Relaxed surfaces of ScNaS2 (R-3m)

Miller indices refer to the conventional cell with roughly a = 3.8 Å, c = 19.9 Å. A slab's termination, or an adsorbate's site, needn't be the most stable one. Unless it was free, the lattice is the bulk crystal's, which may come from another functional.

A (10-14) slab (6 Na, 12 S and 6 Sc atoms), relaxed in r2SCAN:
24
Lattice="3.7602 0 0 0 7.8703 0 0 0 28.7168" pbc="T T F"
S 0 4.319 7.397
Na 1.88 2.147 7.486
S 0 7.789 7.671
Sc 1.88 5.97 7.784
Na 0 3.92 10.244
Sc 0 0.037 10.262
S 1.88 6.08 10.255
S 1.88 1.797 10.385
S 0 0.018 12.869
Sc 1.88 1.803 12.999
Na 1.88 5.732 13.037
S 0 3.589 13.118
S 1.88 1.8 15.598
Sc 0 3.586 15.717
Na 0 7.528 15.68
S 1.88 5.371 15.848
S 0 3.592 18.332
Na 1.88 1.469 18.473
Sc 1.88 5.352 18.455
S 0 7.179 18.461
Sc 0 7.289 20.933
S 1.88 5.471 21.046
Na 0 3.242 21.23
S 1.88 1.07 21.32

A (10-17) slab (14 Na, 28 S and 14 Sc atoms), relaxed in r2SCAN:
56
Lattice="7.5203 0 0 -1.8801 10.0411 0 0 0 29.802" pbc="T T F"
Na 0 6.035 7.551
S 5.641 4.249 8.163
S 1.88 4.251 8.164
S 1.885 0.865 8.83
Sc 0.001 2.575 8.794
Sc 3.759 2.586 8.759
S 5.635 0.883 8.85
Na 1.909 8.983 9.599
Na 5.611 8.983 9.596
S -0.001 6.897 10.187
S 3.761 6.885 10.242
Sc 1.899 5.149 10.587
Sc 5.621 5.148 10.587
S 0.002 3.396 11.122
S 3.758 3.386 11.103
Na 1.879 1.309 11.702
Na 5.641 1.317 11.711
S 1.878 9.34 12.402
S 5.642 9.34 12.4
Sc 3.76 7.577 12.745
Sc 0 7.593 12.757
S 1.872 5.836 13.106
S 5.648 5.834 13.107
Na 0.001 3.803 13.883
Na 3.759 3.804 13.879
S 1.881 1.758 14.55
S 5.639 1.758 14.543
Sc 3.765 0 14.902
Sc 7.516 0 14.9
S -0.001 8.283 15.252
S 3.761 8.283 15.259
Na 1.879 6.238 15.919
Na 5.641 6.237 15.923
S 0.008 4.205 16.696
S 3.753 4.207 16.695
Sc 1.88 2.449 17.045
Sc 5.64 2.464 17.057
S 0.002 0.701 17.4
S 3.758 0.701 17.402
Na 0.001 8.732 18.1
Na 3.759 8.724 18.091
S 1.878 6.645 18.679
S 5.642 6.655 18.699
Sc -0.019 4.892 19.215
Sc 3.779 4.893 19.215
S 1.881 3.144 19.615
S 5.639 3.156 19.56
Na -0.029 1.058 20.203
Na 3.79 1.058 20.206
Sc 1.879 7.466 21.008
Sc 5.642 7.456 21.043
S -0.005 9.176 20.972
S 3.766 9.158 20.952
S 0 5.79 21.638
S 3.76 5.792 21.639
Na 1.88 4.007 22.251

A (10-14) slab (8 Na, 16 S and 8 Sc atoms), relaxed in r2SCAN with the first 8 atoms held:
32
Lattice="3.7602 0 0 0 7.8703 0 0 0 34.1488" pbc="T T F"
S 1.88 1.804 15.598
Sc 0 3.593 15.716
Na 0 7.528 15.716
S 1.88 5.382 15.835
S 0 3.601 18.314
Na 1.88 1.454 18.432
Sc 1.88 5.389 18.432
S 0 7.178 18.551
S 0 4.317 7.401
Na 1.88 2.143 7.491
S 0 7.785 7.673
Sc 1.88 5.968 7.787
Na 0 3.919 10.246
Sc 0 0.034 10.266
S 1.88 6.08 10.258
S 1.88 1.795 10.387
S 0 0.019 12.876
Sc 1.88 1.802 12.999
Na 1.88 5.735 13.034
S 0 3.589 13.117
S 1.88 5.393 21.031
Na 0 3.247 21.115
Sc 0 7.18 21.15
S 1.88 1.093 21.273
S 0 7.187 23.762
Sc 1.88 1.078 23.883
S 0 2.903 23.89
Na 1.88 5.064 23.903
Sc 0 3.015 26.362
S 1.88 1.197 26.476
S 1.88 4.665 26.748
Na 0 6.839 26.658
